Crystal record: Ca5Au2O8 (I4/mmm)

Ca5Au2O8 was built from Ba5Au2O8 (I4/mmm; itself a constructed crystal) by replacing Ba by Ca.

How was it computed?
Structure relaxed by r2SCAN in our DFT code. Also run on that structure: the hybrid HSE06 (VASP). Relaxed separately: PBEsol (our DFT code) and the machine-learned potential MACE-MPA-0.

Computing times, on virtual CPUs of a shared Intel Xeon server
Method | k-points | One run
r2SCAN (our DFT code) | 4×4×4 | 87 s on 1 CPU
PBEsol (our DFT code) | 4×4×4 | 64 s on 1 CPU
r2SCAN+rVV10 (our DFT code) | 4×4×4 | 41 s on 1 CPU
HSE06 (VASP) | 2×2×2 | not given
HSE12s (VASP) | 2×2×2 | not given
HSE06+BSE (VASP) | 5×5×5 | not given
MACE-MPA-0 | n/a | under 1 s on 1 CPU
One run is the wall time to compute the 15-atom cell from scratch, at fixed geometry with those k-points, plus any analysis of its bands, orbitals and charges, which differs between methods. The time of a method with +BSE in its name includes its semilocal bands and screening, but not the run whose gap it borrows.

A machine-learned potential finds that this structure, once disturbed, distorts and gains at least 11 meV per atom.

Where are the atoms?
The crystal is tetragonal, I4/mmm (No. 139), with a = 8.010 Å, c = 6.132 Å. Its sites are O 16n (0, 0.249, 0.243); Ca 2a (0, 0, 0), 8h (0.282, 0.282, 0); Au 4d (0, 1/2, 1/4). Ca has 8 O at 2.37 to 2.71 Å; Au has 4 O at 2.01 Å.

What does the calculation predict?
Property | r2SCAN | HSE06 | PBEsol | MACE-MPA-0
Band gap (eV) | 1.68 | 2.93 | 1.26 | n/a
Formation energy (eV/atom) | −2.242 | n/a | −2.120 | −2.161
Volume per atom (Å³) | 13.11 | n/a | 12.90 | 13.63
Harmonic-mean electron mass (m_e) | 0.539 | n/a | 0.523 | n/a
Harmonic-mean hole mass (m_e) | 1.60 | n/a | 1.51 | n/a
Highest TO phonon at Γ (cm⁻¹) | 632 | n/a | 624 | 595

In r2SCAN the gap is direct; the valence edge is mainly O p and Au d; the conduction edge is mainly Au d and O p. Excitons were added by the Bethe-Salpeter equation (HSE06+BSE, in VASP), on r2SCAN bands moved rigidly to the gap of HSE06. In tests, such excitons' binding energies lay 10 to 90% above those of published calculations. The ions are held still. In a polar crystal their screening weakens the real binding, at times severalfold if it is well under 1 eV. In HSE06+BSE, the lowest direct exciton's binding energy is 0.88 eV. The binding energy counts from the smallest direct gap, and that exciton is dark or weak.

What is known of its stability?
At 0 K, r2SCAN finds it unstable, with imaginary vibration at the zone centre (down to 75i cm⁻¹).